Relaxed surfaces of In2CaO4 (P4122)

Miller indices refer to the conventional cell with roughly a = 6.5 Å, c = 9.2 Å. A slab's termination, or an adsorbate's site, needn't be the most stable one. Unless it was free, the lattice is the bulk crystal's, which may come from another functional.

A (001) slab (16 Ca, 32 In and 64 O atoms), relaxed in r2SCAN:
112
Lattice="9.2248 0 0 0 9.2248 0 0 0 33.4176" pbc="T T F"
Ca 3.439 1.273 8.525
O 3.636 3.796 8.505
Ca 8.19 5.749 8.522
In 3.776 6.143 8.461
O 3.259 8.115 8.52
O 1.523 5.886 8.646
O 8.259 7.991 8.573
O 7.752 3.641 8.674
O 5.756 5.687 8.715
O 5.654 1.277 8.786
In 5.759 3.388 8.804
In 1.091 8.084 8.83
O 1.299 0.921 8.89
In 7.018 0.003 9.677
In 2.241 4.393 9.989
O 3.352 1.305 10.922
Ca 8.031 3.417 10.887
O 5.717 3.656 10.945
O 3.595 5.835 10.865
In 5.905 5.832 10.934
O 8.058 5.764 10.902
O 5.814 7.972 10.911
In 1.145 1.121 10.965
O 1.22 8.136 10.975
Ca 3.536 8.253 10.952
O 8.172 1.096 11.088
O 1.049 3.276 11.079
In 9.223 6.951 12.146
In 4.622 2.374 12.156
O 5.642 5.777 13.103
O 1.025 1.132 13.154
In 8.04 1.164 13.245
O 1.303 5.749 13.231
In 3.452 5.812 13.195
O 5.866 1.152 13.265
O 8.028 3.34 13.285
Ca 1.09 3.446 13.344
O 3.472 7.979 13.254
Ca 5.779 8.086 13.253
O 3.439 3.63 13.358
O 8.083 8.182 13.398
In 6.847 4.621 14.399
In 2.254 9.221 14.407
O 8.081 1.034 15.438
O 3.486 5.663 15.401
O 3.446 1.292 15.515
In 3.443 3.468 15.545
O 8.076 5.881 15.511
Ca 5.756 1.143 15.577
O 1.269 3.473 15.638
Ca 1.171 5.78 15.569
O 5.89 8.066 15.584
In 8.06 8.06 15.564
O 5.632 3.476 15.674
O 1.034 8.092 15.688
In 9.216 2.246 16.723
In 4.622 6.858 16.695
O 3.578 3.48 17.73
O 8.205 8.089 17.744
Ca 3.441 1.168 17.849
O 7.947 3.453 17.834
Ca 8.081 5.756 17.841
O 3.343 8.085 17.779
O 5.761 1.269 17.907
In 5.777 3.448 17.854
O 1.166 5.904 17.902
In 1.17 8.081 17.873
O 1.126 1.05 18.016
O 5.757 5.646 17.979
In 6.99 0.008 19.019
In 2.359 4.608 19.01
O 5.755 3.569 20.019
O 5.809 7.953 20.133
Ca 3.522 8.058 20.074
O 1.173 8.242 20.06
O 3.31 1.136 20.187
In 1.161 1.2 20.222
O 1.141 3.366 20.164
Ca 8.059 3.474 20.165
In 5.797 5.776 20.172
O 7.971 5.764 20.153
O 8.196 1.164 20.314
O 3.588 5.744 20.264
In 4.615 2.338 21.272
In 9.215 6.986 21.262
O 5.665 5.709 22.33
O 3.564 7.888 22.339
O 3.392 3.524 22.442
O 5.779 1.152 22.516
In 7.932 1.22 22.483
O 8.023 3.36 22.507
Ca 1.076 3.641 22.466
In 3.468 5.734 22.453
O 1.261 5.917 22.495
Ca 5.806 8.029 22.53
O 8.12 8.269 22.472
O 1.018 1.223 22.553
In 2.371 9.005 23.428
In 6.819 4.615 23.74
O 3.314 5.534 24.527
In 3.521 3.471 24.588
O 8.183 5.889 24.632
In 8.078 8 24.614
O 8.081 1.075 24.702
O 6.085 8.253 24.744
O 3.089 1.274 24.771
O 5.578 3.379 24.845
Ca 5.647 1.137 24.895
O 1.353 3.503 24.897
Ca 1.174 5.886 24.892
O 0.977 8.409 24.913
In 0.837 1.53 24.957

A (001) slab (8 Ca, 16 In and 32 O atoms), relaxed in r2SCAN with the first 28 atoms held:
56
Lattice="6.5229 0 0 0 6.5229 0 0 0 32.3885" pbc="T T F"
O 1.536 0.082 12.109
Ca 3.261 1.642 12.23
In 0 1.656 12.23
O 4.979 3.186 12.202
O 1.544 3.186 12.258
O 4.987 0.082 12.351
In 1.589 4.934 13.38
O 6.441 1.536 14.409
In 4.866 0 14.53
Ca 4.881 3.261 14.53
O 3.337 4.979 14.502
O 3.337 1.544 14.558
O 6.441 4.987 14.651
In 1.589 1.589 15.68
O 4.987 6.441 16.709
O 1.544 3.337 16.801
In 0 4.866 16.83
Ca 3.261 4.881 16.83
O 4.979 3.337 16.858
O 1.536 6.441 16.95
In 4.934 1.589 17.979
O 0.082 4.987 19.008
In 1.656 0 19.129
O 3.186 1.544 19.101
Ca 1.642 3.261 19.129
O 3.186 4.979 19.157
O 0.082 1.536 19.25
In 4.934 4.934 20.279
Ca 3.329 4.954 7.373
O 4.921 6.496 7.517
O 1.435 3.881 7.576
O 4.87 3.377 7.724
O 1.474 6.105 7.786
In 6.218 4.948 7.892
In 4.926 1.606 8.759
O 3.165 1.537 9.899
Ca 1.674 3.281 9.859
O 3.216 4.979 9.896
In 1.681 6.491 9.93
O 0.11 1.534 10.025
O 0.07 4.976 9.983
In 4.873 4.931 11.113
O 1.545 0.104 21.343
Ca 3.278 1.677 21.426
In 6.519 1.683 21.426
O 4.984 0.116 21.468
O 1.55 3.176 21.459
O 4.988 3.239 21.503
In 1.567 4.905 22.577
O 6.398 1.528 23.631
In 4.891 6.451 23.584
O 3.316 5.025 23.717
O 3.465 1.504 23.807
Ca 4.9 3.346 23.829
O 6.453 5.063 23.876
In 1.635 0.879 24.721

A (110) slab (12 Ca, 24 In and 48 O atoms), relaxed in r2SCAN with the first 30 atoms held:
84
Lattice="9.1988 0 0 0 9.2248 0 0 0 28.9742" pbc="T T F"
In 3.45 4.612 12.122
In 8.049 0 12.239
O 0.028 3.451 13.219
O 6.871 5.773 13.219
O 2.42 1.028 13.343
In 4.599 1.171 13.316
O 4.571 3.344 13.326
Ca 6.899 3.467 13.342
Ca 0 5.757 13.342
O 2.328 5.881 13.326
In 2.3 8.053 13.316
O 4.479 8.196 13.343
O 6.778 1.144 13.459
O 0.121 8.081 13.459
In 1.15 2.248 14.487
In 5.749 6.977 14.487
O 4.72 1.144 15.515
O 2.179 8.081 15.515
O 9.078 1.028 15.631
O 6.927 3.344 15.648
Ca 4.599 3.467 15.632
Ca 2.3 5.757 15.632
O 9.171 5.881 15.648
O 7.02 8.196 15.631
In 6.899 1.171 15.658
In 0 8.053 15.658
O 2.272 3.451 15.755
O 4.627 5.773 15.755
In 3.45 0 16.735
In 8.049 4.612 16.852
In 4.261 0.633 8.526
O 6.341 1.094 8.501
Ca 9.148 1.132 8.599
O 2.386 1.368 8.591
O 4.426 3.558 8.68
O 2.474 5.653 8.743
O 4.653 7.886 8.691
Ca 7.031 7.96 8.668
O 0.029 8.165 8.682
In 4.558 5.727 8.838
O 0.279 3.293 8.902
In 2.31 3.544 8.851
O 6.602 5.806 8.908
In 1.146 6.906 9.797
In 5.852 2.604 9.877
O 4.568 1.162 10.891
Ca 2.18 1.118 11.029
O 9.081 1.259 10.954
O 2.215 3.419 11.006
In 0.03 3.465 11.003
O 4.73 5.735 10.996
O 9.126 5.663 11.021
In 6.955 5.829 11.008
O 6.934 7.994 11.014
O 7.072 3.636 11.081
Ca 4.641 8.014 11.071
O 2.313 8.068 11.137
O 6.913 1.157 17.837
Ca 0.041 1.211 17.903
O 2.473 5.588 17.893
Ca 6.779 8.107 17.945
O 2.334 1.231 17.96
In 2.356 3.396 17.966
O 0.131 3.49 17.978
O 4.526 3.561 17.953
In 4.629 5.76 17.972
O 6.815 5.806 17.969
O 4.482 7.966 18.02
O 9.168 8.063 18.083
In 1.253 6.621 19.097
In 5.745 2.319 19.177
O 2.003 3.419 20.066
In 9.157 3.498 20.136
In 6.909 5.68 20.123
O 4.878 5.932 20.073
O 7.073 3.572 20.231
O 4.628 1.06 20.292
O 0.054 1.339 20.283
Ca 2.431 1.265 20.306
O 9.025 5.667 20.294
O 6.985 7.857 20.383
Ca 4.549 8.093 20.375
In 8.86 8.591 20.448
O 1.742 8.13 20.473

A (210) slab (16 Ca, 32 In and 64 O atoms), relaxed in r2SCAN:
112
Lattice="9.1988 0 0 0 14.5857 0 0 0 26.912" pbc="T T F"
O 9.115 12.65 7.399
Ca 6.886 12.851 7.593
O 4.763 12.949 7.744
O 2.269 7.523 8.139
Ca 0.154 0.13 8.179
O 6.865 0.488 8.193
O 7.507 7.553 8.308
O 2.417 0.426 8.523
In 0.333 7.53 8.465
In 4.608 0.162 8.674
In 0.627 11.406 8.755
O 4.581 2.309 9.042
O 4.866 9.438 9.018
O 9.121 9.552 9.129
In 6.912 9.404 9.204
O 0.048 2.133 9.268
In 6.988 2.209 9.292
In 2.254 2.313 9.284
Ca 4.518 11.608 9.529
O 7.102 11.566 9.562
In 3.507 8.037 9.683
O 2.441 4.287 9.752
O 6.667 4.18 9.884
In 4.534 4.289 9.937
O 2.239 11.687 9.942
O 4.648 6.369 10.335
Ca 7.003 6.442 10.252
O 0.124 6.597 10.407
O 9.162 13.928 10.431
O 4.501 13.731 10.568
Ca 2.261 13.883 10.643
O 6.922 8.684 11.204
In 0.056 1.417 11.343
O 2.212 1.558 11.301
O 7.141 1.705 11.343
In 1.173 5.055 11.254
Ca 0.021 8.74 11.343
O 2.379 8.848 11.312
In 8.018 12.404 11.3
O 4.514 11.061 11.931
O 9.176 3.55 12.047
O 4.748 3.695 11.994
In 2.333 10.907 11.977
In 6.98 3.711 12.132
O 0.124 10.948 12.128
O 7.011 5.78 12.551
Ca 4.7 5.959 12.641
In 4.622 13.128 12.614
In 5.774 9.576 12.68
O 2.43 12.974 12.747
In 3.531 2.198 12.79
O 2.368 5.801 12.775
O 6.789 13.076 12.818
O 0.05 0.681 13.348
O 4.631 0.573 13.389
Ca 6.917 0.734 13.422
Ca 2.318 8.017 13.49
O 0.031 8.178 13.523
O 4.65 8.07 13.564
O 6.967 2.951 14.137
In 8.13 6.554 14.122
O 2.19 10.261 14.094
O 7.03 10.363 14.165
In 1.175 13.761 14.232
Ca 0.101 2.792 14.271
In 0.023 10.209 14.298
O 2.411 2.971 14.361
In 2.381 5.04 14.78
O 4.723 12.389 14.784
O 0.149 5.056 14.918
O 4.576 5.201 14.865
In 6.932 12.43 14.935
O 9.113 12.276 14.981
Ca 4.62 0.012 15.569
O 2.542 7.046 15.569
O 6.812 7.193 15.611
In 4.655 7.334 15.569
In 3.418 10.933 15.612
O 6.979 14.489 15.6
O 2.323 0.067 15.708
In 5.773 3.697 15.658
Ca 6.861 9.454 16.269
O 9.101 9.606 16.344
O 4.724 2.154 16.505
O 4.563 9.409 16.481
O 0.048 2.383 16.577
Ca 2.404 2.309 16.66
In 9.133 4.462 16.975
O 2.068 4.571 17.028
O 6.838 11.65 16.97
In 8.106 0.714 17.229
O 7.04 4.464 17.16
O 2.502 11.771 17.35
Ca 9.118 11.729 17.383
In 6.854 6.438 17.628
In 2.388 6.543 17.62
O 4.648 6.618 17.644
In 2.313 13.933 17.708
O 4.522 13.785 17.783
O 9.181 6.442 17.87
O 0.267 13.899 17.894
In 0.009 8.589 18.238
In 5.227 11.931 18.157
In 4.933 1.222 18.447
O 7.016 8.326 18.389
O 2.907 1.198 18.604
O 2.266 8.264 18.719
Ca 4.753 8.622 18.733
O 6.868 1.228 18.773
O 0.164 10.388 19.168
Ca 2.286 10.486 19.319
O 4.515 10.687 19.512

A (100) slab (8 Ca, 16 In and 32 O atoms), relaxed in r2SCAN:
56
Lattice="6.5229 0 0 0 9.1988 0 0 0 28.2175" pbc="T T F"
Ca 1.378 8.977 7.721
O 1.357 1.957 7.797
O 0.117 7.14 8.159
Ca 3.123 2.446 9.018
O 3.228 9.002 9.072
O 6.166 4.406 9.268
O 2.949 4.696 9.332
In 1.196 5.779 9.345
In 5.064 7.996 9.325
In 0.074 2.391 9.37
O 6.522 0.27 9.518
O 4.827 2.406 10.652
In 4.636 4.627 10.717
O 1.647 2.205 10.819
In 1.687 0.029 10.878
O 4.931 6.757 10.97
O 1.488 7.079 10.996
O 6.41 4.719 12.297
O 3.188 0.022 12.381
In 4.919 1.175 12.373
O 3.327 4.591 12.417
O 0.063 9.103 12.422
In 1.574 3.501 12.475
Ca 3.222 6.898 12.529
In 6.491 6.901 12.534
O 4.957 6.926 14.038
O 5.007 2.272 14.136
Ca 4.911 4.594 14.072
O 1.516 6.872 14.082
Ca 1.612 9.194 14.146
O 1.566 2.326 14.179
In 0.032 2.302 15.684
Ca 3.301 2.299 15.689
In 4.949 8.101 15.743
O 6.46 4.503 15.795
O 3.335 4.621 15.836
In 1.604 5.775 15.845
O 3.196 9.19 15.8
O 0.113 0.12 15.92
O 1.592 2.158 17.248
O 5.035 2.479 17.222
In 4.836 4.628 17.339
O 4.876 6.804 17.398
In 1.887 0.028 17.5
O 1.696 7.005 17.566
O 0.001 4.87 18.7
In 6.449 6.99 18.848
O 3.574 0.097 18.886
In 5.326 1.18 18.873
In 1.459 3.396 18.893
O 0.357 9.006 18.949
O 3.295 4.402 19.146
Ca 3.4 7.046 19.199
O 6.406 2.54 20.059
O 5.166 6.556 20.42
Ca 5.145 4.378 20.496

A (112) slab (16 Ca, 32 In and 64 O atoms), relaxed in r2SCAN:
112
Lattice="9.2248 0 0 0 13.0274 0 0 0 28.1703" pbc="T T F"
O 5.193 7.564 7.603
O 1.201 7.82 7.574
Ca 8.242 10.77 7.651
In 3.167 7.615 7.758
O 6.007 10.763 7.809
O 0.874 11.999 8.165
In 5.757 9.062 9.001
Ca 5.89 5.933 9.065
O 3.493 5.952 9.071
O 7.98 9.025 9.087
O 8.134 2.368 9.207
O 8.1 5.657 9.214
In 0.016 7.358 9.204
O 3.455 9.205 9.179
In 0.041 0.623 9.283
Ca 5.885 2.365 9.268
In 2.264 10.92 9.259
O 3.635 12.47 9.301
O 3.636 2.605 9.419
In 5.649 12.081 9.381
O 7.722 12.284 9.352
In 2.802 4.331 10.029
In 8.136 4.049 10.6
O 5.904 4.135 10.661
O 5.806 7.512 10.665
O 5.647 0.774 10.775
In 3.435 0.935 10.763
Ca 3.54 7.533 10.837
O 5.708 10.48 10.767
O 1.307 0.825 10.903
Ca 8.017 10.547 10.864
O 1.012 4.163 10.986
O 1.192 7.342 11.011
O 1.109 10.523 10.964
O 3.338 5.483 12.08
O 8.021 2.594 12.322
O 8.156 5.608 12.334
In 6.921 0.83 12.445
In 4.788 3.973 12.446
In 6.959 7.321 12.382
In 1.173 8.979 12.448
O 3.479 12.408 12.435
O 3.476 2.334 12.45
Ca 1.108 2.452 12.533
In 1.092 5.719 12.467
In 4.57 10.63 12.484
Ca 1.162 12.209 12.511
O 3.336 8.961 12.595
O 8.206 8.998 12.576
O 8.078 12.145 12.6
O 1.169 7.299 13.92
O 1.038 10.449 14.049
O 1.289 0.836 14.108
In 3.461 0.799 14.064
O 5.65 0.9 14.121
Ca 8.062 4.112 14.062
O 1.135 4.242 14.09
O 5.748 7.106 14.08
Ca 3.45 7.237 14.108
O 5.901 10.512 14.062
In 8.074 10.549 14.107
O 5.782 4.049 14.25
O 3.594 2.351 15.594
O 7.948 2.387 15.576
Ca 5.721 8.897 15.638
O 3.465 12.231 15.57
In 9.182 0.719 15.687
In 5.785 2.37 15.722
In 5.705 5.63 15.704
In 0.176 7.375 15.724
O 8.088 9.015 15.72
In 2.309 10.518 15.725
O 8.092 11.967 15.736
Ca 5.775 12.167 15.659
In 2.347 4.028 15.788
O 3.544 5.741 15.836
O 3.408 8.755 15.848
O 7.95 5.865 16.091
O 5.721 0.825 17.206
O 5.804 4.006 17.159
O 5.624 7.186 17.184
Ca 3.405 0.802 17.306
Ca 8.153 3.815 17.334
O 5.919 10.524 17.268
O 1.095 0.869 17.403
In 8.048 10.413 17.407
O 1.034 10.574 17.395
O 1.194 3.836 17.506
O 1.292 7.214 17.509
In 3.523 7.3 17.57
In 7.415 7.018 18.141
O 8.248 8.744 18.752
O 3.109 12.092 18.818
In 1.037 12.295 18.789
In 6.876 0.429 18.911
Ca 1.273 8.983 18.903
In 4.653 10.725 18.887
O 8.247 11.906 18.869
O 8.068 2.143 18.991
In 4.628 3.99 18.967
O 3.487 5.691 18.956
O 3.522 8.98 18.963
O 3.367 2.324 19.083
Ca 1.277 5.415 19.105
O 8.105 5.397 19.099
In 1.144 2.287 19.169
O 5.487 12.377 20.005
O 1.395 0.586 20.361
In 7.779 3.734 20.412
Ca 3.629 0.579 20.519
O 5.814 3.528 20.596
O 0.58 3.784 20.567

A (110) slab (24 Ca, 48 In and 96 O atoms), relaxed in r2SCAN:
168
Lattice="9.2248 0 0 0 18.3976 0 0 0 28.9742" pbc="T T F"
O 1.117 12.278 8.423
O 1.423 2.478 8.487
Ca 1.069 8.793 8.481
O 3.695 4.538 8.55
O 8.15 9.195 8.607
In 0.646 14.302 8.557
O 1.471 16.16 8.64
Ca 1.102 0.074 8.694
Ca 7.907 2.094 8.66
O 1.432 6.494 8.693
O 5.708 6.679 8.723
Ca 8.077 11.424 8.653
O 7.902 13.884 8.73
O 3.599 14.097 8.713
O 5.664 16.036 8.71
O 8.15 18.333 8.68
O 5.662 2.502 8.835
O 8.068 4.348 8.782
O 3.265 8.731 8.803
O 3.382 0.032 8.91
In 3.512 2.375 8.93
In 5.891 4.629 8.854
In 3.58 6.683 8.867
O 5.893 11.891 8.883
In 5.743 13.934 8.865
In 3.602 16.241 8.877
In 1.034 4.485 8.976
In 6.911 8.077 9.755
In 2.617 12.617 9.83
In 6.937 17.247 9.867
O 1.257 9.274 10.834
In 3.456 9.155 10.864
O 5.647 9.313 10.923
O 1.174 13.883 10.884
O 1.274 0.07 11.006
O 3.706 2.113 11.01
O 7.976 2.229 10.977
O 5.744 4.435 11
O 3.487 6.935 11.006
O 3.629 11.334 11.005
In 5.831 11.483 10.956
O 8.009 11.477 10.977
O 5.721 13.739 11.035
O 3.484 16.245 11.021
O 5.692 0.056 11.065
In 5.857 2.237 11.118
Ca 8.006 4.59 11.112
O 1.022 4.682 11.092
O 8.052 6.935 11.119
Ca 1.149 6.963 11.058
Ca 8.024 13.761 11.093
Ca 1.155 16.211 11.111
In 3.463 18.395 11.121
O 8.093 16.084 11.186
In 0.041 10.329 12.143
In 0.011 1.156 12.238
In 4.605 5.696 12.212
In 4.618 14.985 12.252
O 3.433 9.177 13.107
Ca 5.769 9.179 13.218
O 5.797 11.53 13.174
Ca 3.437 2.318 13.294
O 5.778 2.305 13.262
In 1.161 4.592 13.269
O 1.028 6.784 13.336
O 5.902 6.871 13.325
In 8.062 6.91 13.293
Ca 3.481 11.479 13.307
In 1.165 13.803 13.329
O 3.299 13.815 13.346
O 3.45 18.362 13.277
O 3.306 4.608 13.384
O 8.197 4.729 13.379
O 8.117 9.094 13.411
O 1.146 11.643 13.399
O 8.226 13.911 13.369
O 1.056 15.964 13.381
In 8.062 16.094 13.366
Ca 5.768 18.378 13.379
O 1.121 2.428 13.461
O 5.898 16.064 13.45
O 8.104 18.264 13.468
In 2.277 8.062 14.415
In 6.984 3.45 14.487
In 6.957 12.648 14.487
In 2.277 17.234 14.56
O 1.121 4.471 15.513
O 8.104 7.033 15.506
O 5.898 9.233 15.524
O 5.902 0.028 15.649
O 1.028 0.115 15.638
O 8.197 2.17 15.595
O 3.306 2.291 15.59
Ca 5.768 6.918 15.595
In 8.062 9.203 15.609
O 1.056 9.333 15.593
O 8.226 11.385 15.605
In 1.165 11.494 15.645
O 3.299 11.481 15.628
O 1.146 13.653 15.575
O 8.117 16.203 15.563
In 1.161 2.307 15.705
Ca 3.437 4.581 15.68
O 5.778 4.594 15.713
O 3.45 6.934 15.697
Ca 3.481 13.817 15.667
In 8.062 18.386 15.681
O 5.797 13.766 15.801
Ca 5.769 16.118 15.756
O 3.433 16.12 15.867
In 0.011 5.743 16.736
In 4.618 10.312 16.722
In 4.605 1.203 16.762
In 0.041 14.968 16.831
O 8.093 9.213 17.789
O 1.022 2.217 17.882
Ca 8.006 2.309 17.862
In 5.857 4.662 17.857
O 5.692 6.843 17.909
In 3.463 6.902 17.853
Ca 1.155 9.085 17.863
Ca 8.024 11.535 17.881
O 5.721 11.558 17.939
Ca 1.149 18.334 17.916
O 8.052 18.362 17.855
O 5.744 2.464 17.975
O 7.976 4.67 17.997
O 3.706 4.786 17.964
O 1.274 6.829 17.968
O 3.484 9.052 17.953
In 5.831 13.813 18.018
O 8.009 13.82 17.997
O 3.629 13.962 17.969
O 3.487 18.362 17.968
O 1.174 11.414 18.09
O 1.257 16.023 18.14
O 5.647 15.984 18.051
In 3.456 16.142 18.11
In 6.937 8.05 19.107
In 2.617 12.679 19.144
In 6.911 17.22 19.22
In 1.034 2.414 19.999
In 3.512 4.524 20.044
In 3.58 0.216 20.108
In 5.891 2.27 20.121
O 5.662 4.397 20.139
O 3.382 6.867 20.064
In 3.602 9.056 20.098
In 5.743 11.363 20.109
O 5.893 13.405 20.091
O 8.068 2.551 20.192
O 7.902 11.413 20.244
O 3.265 16.566 20.171
O 5.708 0.22 20.251
O 1.432 0.405 20.281
Ca 7.907 4.805 20.314
Ca 1.102 6.825 20.281
O 8.15 6.963 20.294
O 1.471 9.137 20.334
O 5.664 9.261 20.264
O 3.599 11.199 20.261
Ca 8.077 13.873 20.322
O 3.695 2.361 20.424
In 0.646 10.995 20.417
O 8.15 16.101 20.367
O 1.423 4.421 20.487
Ca 1.069 16.504 20.493
O 1.117 13.019 20.551
